Relaxed structures from a DFT study of Si on Al's site in Al2O3 (R-3c)

They can include metastable forms and reference structures, such as a clean host or a free molecule. Learned potentials proposed many of the starting structures, and made any amorphous part.

A periodic cell (Al75O114Si, charge +1), relaxed in HSE06:
190
Lattice="4.7529 10.9763 -4.3267 7.1293 -9.6043 -4.3267 -11.8822 -1.372 -4.3267" pbc="T T T"
O -0.728 -1.483 -11.897
O 1.65 0.11 -11.895
O -0.924 1.372 -11.899
Al -0.002 0 -11.058
Al -0.002 -2.741 -10.572
Al -2.374 1.372 -10.576
Al 2.371 1.368 -10.58
O -1.649 -5.375 -9.734
O -3.835 -4.114 -9.734
O 0.92 -4.119 -9.74
O -1.654 -2.852 -9.734
O 3.104 -2.855 -9.735
O 0.729 -1.259 -9.734
O 5.482 -1.258 -9.734
O -4.057 -1.245 -9.727
O -1.46 -0.001 -9.734
O 3.304 0.014 -9.716
O -4.033 1.251 -9.734
O 0.725 1.26 -9.734
O 5.485 1.261 -9.726
O -1.653 2.854 -9.734
O 3.103 2.851 -9.726
O -3.843 4.104 -9.737
O 0.922 4.114 -9.734
O -1.653 5.373 -9.736
Al -4.755 -5.489 -8.895
Al 0 -5.488 -8.894
Al -2.378 -1.372 -8.891
Al 2.377 -1.373 -8.894
Al 7.134 -1.375 -8.895
Al -4.752 2.732 -8.891
Al -0.005 2.741 -8.895
Al 4.753 2.744 -8.945
Al -2.376 6.859 -8.895
Al -4.754 -8.233 -8.415
Al -2.378 -4.114 -8.41
Al 2.376 -4.115 -8.415
Al -4.73 0.011 -8.391
Al -0.001 -0.002 -8.414
Al 4.764 -0.009 -8.416
Al 9.507 0 -8.414
Al -2.378 4.114 -8.412
Al 2.363 4.111 -8.416
Al -4.754 8.23 -8.41
O -0.92 -9.604 -7.567
O -3.104 -8.345 -7.571
O -0.728 -6.75 -7.567
O -5.481 -6.749 -7.574
O -3.297 -5.487 -7.569
O 1.454 -5.488 -7.571
O -5.482 -4.224 -7.573
O -0.73 -4.228 -7.568
O 4.025 -4.228 -7.574
O -3.108 -2.627 -7.575
O 1.65 -2.63 -7.572
O 6.401 -2.629 -7.572
O -5.681 -1.354 -7.594
O -0.921 -1.372 -7.571
O 3.833 -1.362 -7.567
O 8.58 -1.366 -7.566
O -3.096 -0.108 -7.567
O 1.652 -0.108 -7.571
O 6.399 -0.102 -7.567
O -5.483 1.479 -7.577
O -0.72 1.484 -7.566
O 8.773 1.485 -7.571
O -3.3 2.74 -7.572
O 1.465 2.741 -7.567
O -5.493 3.989 -7.594
O -0.724 4.003 -7.572
O 8.769 4.001 -7.567
O -7.864 5.605 -7.567
O -3.107 5.596 -7.573
O 1.656 5.594 -7.567
O -5.677 6.854 -7.575
O -0.921 6.86 -7.574
O -3.106 8.12 -7.569
O 4.052 1.523 -7.528
O 6.16 2.747 -7.528
O 4.046 3.961 -7.528
Al -7.129 -6.862 -6.731
Al -2.38 -6.859 -6.735
Al 2.379 -6.858 -6.735
Al -4.756 -2.74 -6.735
Al 0 -2.742 -6.731
Al 4.751 -2.744 -6.731
Al 9.499 -2.739 -6.724
Al -7.13 1.372 -6.726
Al -2.369 1.375 -6.724
Al 2.361 1.363 -6.727
Al 7.144 1.363 -6.727
Al -4.755 5.484 -6.735
Al 0.001 5.489 -6.731
Al 4.753 5.506 -6.727
Al -2.376 9.601 -6.735
Al 2.382 -9.607 -6.253
Al -0.001 -5.482 -6.253
Si 4.753 2.744 -6.304
Al -4.755 -5.487 -6.25
Al 4.755 -5.487 -6.25
Al -7.135 -1.372 -6.246
Al -2.373 -1.372 -6.246
Al 2.375 -1.375 -6.249
Al 7.123 -1.376 -6.249
Al -9.504 2.748 -6.246
Al -4.751 2.74 -6.246
Al 0 2.751 -6.249
Al -2.377 6.857 -6.25
Al 2.375 6.863 -6.249
Al 7.135 6.856 -6.249
O 5.597 1.447 -5.464
O 3.207 2.661 -5.464
O 5.454 4.124 -5.464
O 3.088 -8.122 -5.389
O 0.918 -6.857 -5.4
O 5.672 -6.86 -5.409
O -1.64 -5.613 -5.389
O 3.101 -5.599 -5.407
O 7.859 -5.602 -5.414
O -8.779 -4.008 -5.407
O -4.025 -4.006 -5.409
O 0.729 -4.003 -5.408
O 5.479 -3.999 -5.41
O -6.208 -2.742 -5.414
O -1.455 -2.746 -5.407
O 3.298 -2.74 -5.407
O -8.78 -1.484 -5.407
O -4.027 -1.482 -5.413
O 0.729 -1.479 -5.407
O 5.476 -1.469 -5.41
O -6.403 0.112 -5.411
O -1.643 0.114 -5.407
O 3.1 0.123 -5.408
O -8.585 1.373 -5.411
O -3.831 1.371 -5.407
O 0.95 1.391 -5.4
O -6.401 2.632 -5.411
O -1.646 2.633 -5.407
O -4.028 4.227 -5.414
O 0.743 4.224 -5.41
O -1.45 5.486 -5.41
O 3.309 5.486 -5.408
O 0.731 6.746 -5.407
O 5.483 6.713 -5.4
O 3.107 8.34 -5.407
O 0.922 9.602 -5.408
Al 4.753 -8.231 -4.567
Al -2.378 -4.117 -4.567
Al 2.376 -4.111 -4.568
Al -9.506 0 -4.567
Al -4.753 0 -4.567
Al 0.001 0.001 -4.564
Al 4.742 0.005 -4.565
Al -2.376 4.117 -4.568
Al 2.386 4.123 -4.565
Al 4.753 8.231 -4.564
Al 2.378 -6.846 -4.089
Al -4.752 -2.745 -4.088
Al -0.001 -2.742 -4.087
Al 4.752 -2.742 -4.085
Al 2.374 1.347 -4.064
Al -7.13 1.372 -4.085
Al -2.374 1.372 -4.084
Al 0.002 5.488 -4.085
Al 4.732 5.502 -4.064
O 4.022 1.265 -3.25
O 1.667 2.853 -3.267
O 3.837 4.116 -3.25
O 1.641 -5.384 -3.241
O -0.92 -4.121 -3.244
O 3.828 -4.119 -3.245
O -3.103 -2.858 -3.245
O 1.645 -2.863 -3.239
O -5.48 -1.26 -3.244
O -0.728 -1.261 -3.244
O 4.023 -1.256 -3.245
O -3.297 0.002 -3.242
O 1.454 -0.009 -3.241
O -5.482 1.261 -3.24
O -0.721 1.261 -3.249
O -3.103 2.855 -3.243
O -0.917 4.116 -3.246
O 1.653 5.376 -3.245
Al -2.375 -1.373 -2.405
Al 2.375 -1.38 -2.398
Al 0.005 2.744 -2.408
Al -0.002 -0.003 -1.919
O 0.92 -1.379 -1.08
O -1.651 -0.111 -1.081
O 0.73 1.484 -1.086

A periodic cell (Al75O114Si, charge -1), relaxed in HSE06:
190
Lattice="4.7529 10.9763 -4.3267 7.1293 -9.6043 -4.3267 -11.8822 -1.372 -4.3267" pbc="T T T"
O -0.732 -1.48 -11.908
O 1.643 0.111 -11.928
O -0.962 1.378 -11.867
Al -0.002 0.004 -11.059
Al 0 -2.74 -10.574
Al -2.384 1.368 -10.563
Al 2.376 1.372 -10.631
O 3.298 0.001 -9.766
O 0.728 1.259 -9.766
O 3.102 2.856 -9.766
O -1.633 -5.326 -9.725
O -3.831 -4.113 -9.734
O 0.924 -4.11 -9.735
O 3.099 -2.858 -9.738
O -1.651 -2.837 -9.738
O -4.032 -1.265 -9.726
O 0.727 -1.261 -9.748
O 5.488 -1.26 -9.738
O -1.46 -0.007 -9.738
O -4.03 1.254 -9.726
O 5.481 1.261 -9.748
O -1.649 2.861 -9.738
O -3.829 4.096 -9.735
O 0.92 4.117 -9.748
O -1.646 5.371 -9.735
Al -4.754 -5.486 -8.892
Al 0.019 -5.475 -8.879
Al -2.376 -1.36 -8.889
Al 2.376 -1.354 -8.898
Al 7.118 -1.377 -8.889
Al -4.759 2.737 -8.893
Al 0.015 2.735 -8.898
Al 4.737 2.735 -8.898
Al -2.376 6.837 -8.879
Al -4.775 -8.238 -8.374
Al -2.368 -4.105 -8.411
Al 2.382 -4.103 -8.414
Al -4.773 -0.013 -8.411
Al 0.017 0.009 -8.408
Al 4.736 0.01 -8.408
Al 9.491 0.002 -8.411
Al -2.369 4.104 -8.414
Al 2.375 4.097 -8.408
Al -4.737 8.216 -8.374
O -0.918 -9.609 -7.601
O -3.103 -8.339 -7.601
O -5.485 -6.744 -7.567
O -3.293 -5.487 -7.582
O 1.467 -5.472 -7.564
O -5.477 -4.229 -7.573
O -0.723 -4.21 -7.566
O 4.027 -4.226 -7.57
O -3.1 -2.631 -7.57
O 1.645 -2.637 -7.572
O 6.411 -2.639 -7.569
O -5.69 -1.373 -7.553
O -0.922 -1.365 -7.568
O 3.844 -1.405 -7.624
O 8.581 -1.369 -7.57
O -3.115 -0.117 -7.569
O 1.653 -0.121 -7.594
O 6.395 -0.115 -7.568
O -5.475 1.487 -7.568
O -0.763 1.489 -7.624
O 4.031 1.492 -7.594
O 8.76 1.479 -7.566
O -3.298 2.741 -7.57
O 1.444 2.745 -7.594
O 6.213 2.743 -7.572
O -5.479 4.008 -7.578
O -0.73 4.009 -7.572
O 4.047 4.032 -7.624
O 8.758 4.006 -7.564
O -7.859 5.604 -7.573
O -3.097 5.582 -7.564
O 1.654 5.596 -7.568
O -0.909 6.847 -7.566
O -5.677 6.855 -7.567
O -0.703 -6.717 -7.54
O -3.09 8.082 -7.541
Al -7.133 -6.863 -6.728
Al -2.373 -6.861 -6.733
Al 2.375 -6.856 -6.728
Al -4.737 -2.753 -6.732
Al 0.004 -2.732 -6.723
Al 4.755 -2.733 -6.738
Al 9.505 -2.725 -6.732
Al -7.074 1.449 -6.674
Al -2.369 1.364 -6.738
Al 7.116 1.37 -6.723
Al -4.75 5.487 -6.728
Al 0.008 5.478 -6.723
Al 4.741 5.485 -6.738
Al -2.38 9.601 -6.733
Al 2.376 1.372 -6.55
Al 2.379 -1.369 -6.274
Al 0.001 2.739 -6.274
Al 4.747 2.745 -6.274
Al 2.372 -9.606 -6.247
Al -4.75 -5.49 -6.247
Al 0 -5.48 -6.236
Al 4.718 -5.459 -6.248
Al -7.066 -1.419 -6.221
Al -2.37 -1.365 -6.243
Al 7.12 -1.37 -6.243
Al -9.497 2.822 -6.22
Al -4.711 2.76 -6.248
Al 7.121 6.816 -6.248
Al -2.37 6.856 -6.236
Al 2.378 6.851 -6.243
O 3.147 0.038 -5.518
O 0.835 1.372 -5.518
O 3.146 2.707 -5.518
O 3.097 -8.121 -5.408
O 0.925 -6.863 -5.412
O 5.602 -6.815 -5.393
O -1.653 -5.593 -5.411
O 3.085 -5.593 -5.409
O 7.848 -5.604 -5.408
O -8.782 -4.09 -5.393
O -4.009 -4.012 -5.411
O 0.723 -3.998 -5.399
O 5.483 -3.997 -5.409
O -6.174 -2.784 -5.399
O 3.298 -2.756 -5.418
O -1.457 -2.737 -5.4
O -4.024 -1.487 -5.407
O 0.73 -1.481 -5.397
O 5.479 -1.483 -5.406
O -6.402 0.121 -5.408
O -1.648 0.112 -5.406
O -3.828 1.366 -5.409
O 5.669 1.373 -5.397
O -1.66 2.637 -5.418
O -6.327 2.672 -5.393
O -4.01 4.24 -5.409
O 0.728 4.224 -5.397
O 5.489 4.235 -5.418
O -1.448 5.488 -5.399
O 3.297 5.487 -5.406
O 0.734 6.746 -5.4
O 5.472 6.748 -5.409
O 3.1 8.343 -5.407
O 0.905 9.594 -5.411
O -8.644 -1.683 -5.32
O -8.48 1.589 -5.32
Al -9.506 0 -4.708
Al 4.731 -8.222 -4.552
Al -2.367 -4.123 -4.562
Al 2.373 -4.108 -4.567
Al -4.751 0 -4.565
Al 4.659 0.019 -4.613
Al 0.062 0.071 -4.613
Al 2.406 4.026 -4.613
Al -2.368 4.114 -4.567
Al 4.751 8.23 -4.565
Al 2.362 -6.861 -4.087
Al -4.749 -2.758 -4.084
Al -0.002 -2.72 -4.085
Al 4.754 -2.737 -4.099
Al -2.372 1.367 -4.099
Al 0.021 5.478 -4.085
Al 4.745 5.486 -4.099
Al -7.124 1.394 -4.047
O 3.834 -4.12 -3.251
O -5.483 -1.265 -3.255
O -3.109 2.855 -3.251
O 1.645 -5.375 -3.244
O -0.921 -4.105 -3.243
O -3.106 -2.86 -3.244
O 1.648 -2.862 -3.241
O 4.025 -1.261 -3.242
O -0.721 -1.246 -3.226
O -3.301 -0.003 -3.246
O 1.494 -0.005 -3.23
O -5.475 1.261 -3.241
O -0.729 1.26 -3.242
O 4.009 1.296 -3.23
O 1.625 2.824 -3.23
O -0.927 4.119 -3.241
O 3.832 4.117 -3.242
O 1.657 5.363 -3.226
Si 2.376 1.372 -2.727
Al -2.393 -1.382 -2.406
Al 2.414 -1.459 -2.347
Al -0.095 2.754 -2.347
Al -0.073 -0.032 -1.894
O 0.928 -1.377 -1.081
O -1.701 -0.122 -1.072
O 0.487 1.466 -0.993

A periodic cell (Al75O114Si, charge +1), relaxed in DD-r2SCAN (32.2% exact exchange):
190
Lattice="4.7188 10.8976 -4.2966 7.0782 -9.5354 -4.2966 -11.797 -1.3622 -4.2966" pbc="T T T"
O -0.724 -1.473 -11.814
O 1.637 0.108 -11.812
O -0.918 1.362 -11.816
Al -0.003 -0.001 -10.98
Al -0.003 -2.722 -10.499
Al -2.358 1.362 -10.503
Al 2.353 1.359 -10.506
O -1.637 -5.337 -9.666
O -3.809 -4.085 -9.666
O 0.911 -4.09 -9.672
O -1.643 -2.831 -9.666
O 3.081 -2.834 -9.667
O 0.723 -1.251 -9.666
O 5.442 -1.25 -9.666
O -4.028 -1.237 -9.659
O -1.452 -0.001 -9.666
O -4.005 1.243 -9.667
O 0.72 1.252 -9.666
O 5.445 1.253 -9.658
O -1.641 2.832 -9.665
O 3.08 2.83 -9.658
O -3.817 4.074 -9.669
O 0.914 4.084 -9.666
O -1.642 5.335 -9.668
O 3.278 0.014 -9.648
Al 4.718 2.724 -8.88
Al -4.721 -5.45 -8.831
Al -0.001 -5.449 -8.831
Al -2.363 -1.363 -8.828
Al 2.359 -1.363 -8.831
Al 7.081 -1.365 -8.832
Al -4.719 2.713 -8.828
Al -0.006 2.722 -8.832
Al -2.36 6.81 -8.832
Al -4.72 -8.174 -8.357
Al -2.362 -4.085 -8.352
Al 2.358 -4.086 -8.357
Al -0.003 -0.002 -8.356
Al 4.728 -0.009 -8.357
Al 9.438 -0.001 -8.356
Al -2.362 4.085 -8.354
Al 2.346 4.081 -8.357
Al -4.721 8.171 -8.352
Al -4.698 0.01 -8.333
O -0.914 -9.535 -7.514
O -3.083 -8.285 -7.518
O -5.443 -6.701 -7.52
O -0.724 -6.703 -7.514
O -3.274 -5.448 -7.516
O 1.443 -5.449 -7.518
O -5.444 -4.194 -7.52
O -0.726 -4.198 -7.515
O 3.995 -4.197 -7.52
O -3.087 -2.609 -7.522
O 1.637 -2.612 -7.519
O 6.354 -2.611 -7.519
O -0.914 -1.362 -7.517
O 3.805 -1.353 -7.514
O 8.518 -1.356 -7.513
O -5.641 -1.345 -7.54
O -3.075 -0.107 -7.515
O 1.639 -0.107 -7.518
O 6.351 -0.101 -7.514
O -5.446 1.468 -7.524
O -0.716 1.472 -7.513
O 4.022 1.511 -7.474
O 8.709 1.473 -7.518
O -3.277 2.72 -7.519
O 1.455 2.721 -7.514
O 6.115 2.728 -7.474
O 4.015 3.932 -7.474
O -5.454 3.961 -7.54
O -0.72 3.974 -7.519
O 8.705 3.972 -7.514
O -7.809 5.563 -7.515
O -3.086 5.555 -7.52
O 1.643 5.552 -7.514
O -5.637 6.804 -7.522
O -0.915 6.81 -7.521
O -3.085 8.062 -7.516
Al -7.079 -6.813 -6.683
Al -2.364 -6.81 -6.686
Al 2.361 -6.809 -6.686
Al -4.723 -2.721 -6.687
Al -0.001 -2.723 -6.683
Al 4.716 -2.725 -6.683
Al 9.43 -2.72 -6.676
Al -7.079 1.362 -6.678
Al -2.353 1.365 -6.677
Al 2.343 1.353 -6.68
Al 7.092 1.353 -6.68
Al -4.722 5.444 -6.687
Al 0 5.45 -6.683
Al 4.717 5.466 -6.68
Al -2.36 9.532 -6.686
Si 4.718 2.724 -6.258
Al 2.364 -9.539 -6.21
Al -4.722 -5.448 -6.207
Al -0.001 -5.443 -6.21
Al 4.72 -5.448 -6.207
Al -7.084 -1.363 -6.203
Al -2.357 -1.363 -6.203
Al 2.357 -1.365 -6.206
Al 7.071 -1.366 -6.206
Al -9.436 2.728 -6.203
Al -4.718 2.719 -6.203
Al -0.001 2.731 -6.206
Al -2.361 6.808 -6.207
Al 2.357 6.813 -6.206
Al 7.083 6.807 -6.206
O 3.065 -8.065 -5.351
O 0.909 -6.808 -5.361
O 5.63 -6.812 -5.371
O -1.628 -5.572 -5.351
O 3.079 -5.559 -5.369
O 7.802 -5.561 -5.376
O -8.716 -3.98 -5.369
O -3.996 -3.978 -5.371
O 0.723 -3.975 -5.369
O 5.44 -3.971 -5.371
O -6.165 -2.722 -5.376
O -1.446 -2.727 -5.37
O 3.272 -2.721 -5.369
O -8.718 -1.473 -5.37
O -3.999 -1.471 -5.375
O 0.723 -1.468 -5.369
O 5.436 -1.458 -5.372
O -6.357 0.11 -5.373
O -1.632 0.112 -5.369
O 3.077 0.121 -5.37
O -8.525 1.362 -5.372
O -3.805 1.36 -5.369
O 0.942 1.381 -5.362
O 5.555 1.437 -5.424
O -6.356 2.613 -5.372
O -1.635 2.615 -5.369
O 3.184 2.642 -5.424
O 5.414 4.093 -5.424
O -4 4.195 -5.376
O 0.737 4.193 -5.372
O -1.442 5.446 -5.372
O 3.284 5.446 -5.37
O 0.725 6.698 -5.369
O 5.443 6.665 -5.362
O 3.084 8.279 -5.37
O 0.914 9.533 -5.369
Al 4.718 -8.172 -4.534
Al -2.362 -4.087 -4.534
Al 2.358 -4.082 -4.536
Al -9.439 -0.001 -4.534
Al -4.72 0 -4.534
Al 0 0.001 -4.531
Al 4.707 0.004 -4.531
Al -2.36 4.087 -4.535
Al 2.367 4.093 -4.531
Al 4.719 8.171 -4.531
Al 2.36 -6.798 -4.061
Al -4.719 -2.725 -4.061
Al -0.002 -2.723 -4.06
Al 4.717 -2.723 -4.057
Al -7.079 1.362 -4.057
Al -2.358 1.362 -4.056
Al 0.001 5.448 -4.057
Al 2.357 1.337 -4.037
Al 4.697 5.462 -4.037
O 1.628 -5.347 -3.217
O -0.913 -4.092 -3.222
O 3.801 -4.09 -3.222
O -3.082 -2.838 -3.222
O 1.632 -2.842 -3.217
O -5.442 -1.251 -3.221
O -0.724 -1.253 -3.221
O 3.992 -1.248 -3.223
O -3.274 0.001 -3.219
O 1.444 -0.009 -3.218
O -5.444 1.252 -3.217
O -0.717 1.252 -3.226
O 3.992 1.256 -3.227
O -3.082 2.833 -3.22
O 1.654 2.832 -3.244
O -0.911 4.086 -3.223
O 3.809 4.086 -3.227
O 1.64 5.338 -3.222
Al -2.359 -1.364 -2.387
Al 2.357 -1.37 -2.38
Al 0.004 2.724 -2.39
Al -0.003 -0.003 -1.906
O 0.912 -1.369 -1.073
O -1.64 -0.11 -1.073
O 0.725 1.473 -1.078

A periodic cell (Al75O114Si, charge -1), relaxed in DD-r2SCAN (32.2% exact exchange):
190
Lattice="4.7188 10.8976 -4.2966 7.0782 -9.5354 -4.2966 -11.797 -1.3622 -4.2966" pbc="T T T"
O -0.727 -1.469 -11.825
O 1.63 0.109 -11.845
O -0.955 1.368 -11.784
Al -0.002 0.004 -10.982
Al 2.359 1.362 -10.561
Al 0 -2.72 -10.501
Al -2.367 1.358 -10.49
O -1.62 -5.289 -9.657
O -3.804 -4.084 -9.666
O 0.917 -4.08 -9.667
O -1.639 -2.816 -9.67
O 3.078 -2.837 -9.67
O -4.002 -1.257 -9.658
O 0.722 -1.253 -9.679
O 5.448 -1.252 -9.669
O -1.45 -0.006 -9.669
O 3.273 0.001 -9.698
O -4 1.246 -9.658
O 0.723 1.25 -9.698
O 5.442 1.252 -9.679
O -1.637 2.839 -9.67
O 3.08 2.834 -9.698
O -3.802 4.067 -9.667
O 0.913 4.087 -9.679
O -1.633 5.332 -9.667
Al -4.72 -5.447 -8.829
Al 0.019 -5.436 -8.815
Al -2.359 -1.351 -8.826
Al 7.067 -1.367 -8.826
Al 2.359 -1.344 -8.835
Al -4.725 2.718 -8.83
Al 0.015 2.715 -8.835
Al 4.702 2.715 -8.835
Al -2.358 6.787 -8.815
Al -2.351 -4.076 -8.353
Al 2.365 -4.074 -8.356
Al -4.738 -0.013 -8.353
Al 0.017 0.009 -8.351
Al 4.702 0.01 -8.351
Al 9.423 0.002 -8.353
Al -2.352 4.074 -8.356
Al 2.358 4.067 -8.351
Al -4.74 -8.18 -8.316
Al -4.703 8.158 -8.316
O 3.817 -1.394 -7.569
O -0.757 1.477 -7.569
O 4.017 4.002 -7.569
O -0.91 -9.541 -7.549
O -3.08 -8.278 -7.549
O -5.446 -6.696 -7.515
O -0.698 -6.669 -7.488
O -3.269 -5.448 -7.529
O 1.457 -5.433 -7.511
O -5.438 -4.198 -7.52
O -0.718 -4.179 -7.512
O 3.998 -4.195 -7.517
O -3.078 -2.613 -7.517
O 1.633 -2.618 -7.519
O 6.364 -2.621 -7.516
O -5.649 -1.363 -7.5
O -0.914 -1.356 -7.515
O 8.52 -1.359 -7.517
O -3.093 -0.115 -7.516
O 1.641 -0.12 -7.54
O 6.349 -0.114 -7.515
O -5.436 1.476 -7.514
O 4.001 1.481 -7.54
O 8.696 1.468 -7.512
O -3.273 2.721 -7.517
O 1.435 2.725 -7.54
O 6.169 2.723 -7.519
O -5.44 3.98 -7.524
O -0.725 3.981 -7.519
O 8.694 3.978 -7.511
O -3.075 5.54 -7.511
O -7.803 5.563 -7.52
O 1.642 5.555 -7.515
O -5.635 6.805 -7.515
O -0.901 6.798 -7.512
O -3.068 8.024 -7.488
Al -7.081 -6.814 -6.68
Al -2.356 -6.812 -6.685
Al 2.358 -6.808 -6.68
Al -4.703 -2.734 -6.684
Al 0.004 -2.713 -6.675
Al 4.72 -2.713 -6.689
Al 9.437 -2.706 -6.684
Al -2.351 1.354 -6.689
Al 7.065 1.36 -6.675
Al -4.716 5.448 -6.68
Al 0.007 5.438 -6.675
Al 4.707 5.445 -6.689
Al -2.363 9.532 -6.685
Al -7.022 1.438 -6.626
Al 2.359 1.362 -6.505
Al 2.355 -9.537 -6.204
Al -4.716 -5.451 -6.204
Al 0 -5.441 -6.193
Al 4.684 -5.42 -6.205
Al -7.016 -1.411 -6.177
Al -2.353 -1.356 -6.2
Al 2.362 -1.359 -6.23
Al 7.069 -1.36 -6.2
Al -4.677 2.74 -6.205
Al 0.001 2.72 -6.23
Al 4.713 2.725 -6.23
Al -9.428 2.803 -6.177
Al -2.353 6.807 -6.193
Al 2.361 6.802 -6.2
Al 7.07 6.767 -6.205
O 3.125 0.037 -5.477
O 0.829 1.361 -5.477
O 3.123 2.688 -5.477
O 3.074 -8.063 -5.37
O 0.917 -6.814 -5.373
O 5.561 -6.766 -5.355
O -1.641 -5.553 -5.373
O 3.063 -5.552 -5.37
O 7.793 -5.564 -5.371
O -8.719 -4.061 -5.355
O -3.98 -3.985 -5.373
O 0.719 -3.971 -5.361
O 5.444 -3.969 -5.371
O -6.13 -2.764 -5.361
O -1.447 -2.718 -5.362
O 3.274 -2.736 -5.379
O -3.995 -1.475 -5.369
O 0.725 -1.471 -5.36
O 5.44 -1.472 -5.367
O -6.357 0.119 -5.371
O -1.636 0.11 -5.367
O -3.801 1.356 -5.371
O 5.629 1.363 -5.36
O -1.648 2.618 -5.379
O -6.281 2.653 -5.355
O -3.981 4.209 -5.37
O 0.723 4.194 -5.36
O 5.45 4.203 -5.379
O -1.439 5.449 -5.361
O 3.272 5.447 -5.367
O 0.729 6.698 -5.362
O 5.433 6.699 -5.371
O 3.078 8.283 -5.369
O 0.898 9.525 -5.373
O -8.581 -1.67 -5.282
O -8.42 1.577 -5.282
Al -9.438 0 -4.689
Al 4.629 0.02 -4.579
Al 0.062 0.067 -4.579
Al 2.386 3.999 -4.579
Al 4.697 -8.163 -4.519
Al -2.351 -4.094 -4.529
Al 2.356 -4.079 -4.534
Al -4.717 0 -4.532
Al -2.352 4.085 -4.534
Al 4.717 8.171 -4.532
Al 2.344 -6.812 -4.059
Al -4.714 -2.738 -4.056
Al -0.002 -2.702 -4.057
Al 4.72 -2.717 -4.07
Al -2.354 1.356 -4.07
Al 0.02 5.439 -4.057
Al 4.711 5.446 -4.07
Al -7.074 1.384 -4.019
O 1.633 -5.338 -3.22
O -0.913 -4.076 -3.219
O 3.807 -4.09 -3.228
O -3.084 -2.84 -3.22
O 1.636 -2.842 -3.218
O -5.444 -1.257 -3.232
O 3.996 -1.253 -3.218
O -0.716 -1.239 -3.203
O -3.277 -0.003 -3.223
O 1.485 -0.006 -3.212
O -5.436 1.252 -3.218
O -0.724 1.251 -3.218
O 3.981 1.289 -3.212
O -3.087 2.834 -3.228
O 1.611 2.803 -3.212
O -0.92 4.09 -3.218
O 3.805 4.087 -3.218
O 1.644 5.325 -3.203
Si 2.359 1.362 -2.729
Al -2.376 -1.372 -2.388
Al 2.396 -1.449 -2.33
Al -0.094 2.735 -2.33
Al -0.074 -0.031 -1.88
O 0.921 -1.366 -1.075
O -1.689 -0.121 -1.064
O 0.484 1.455 -0.985
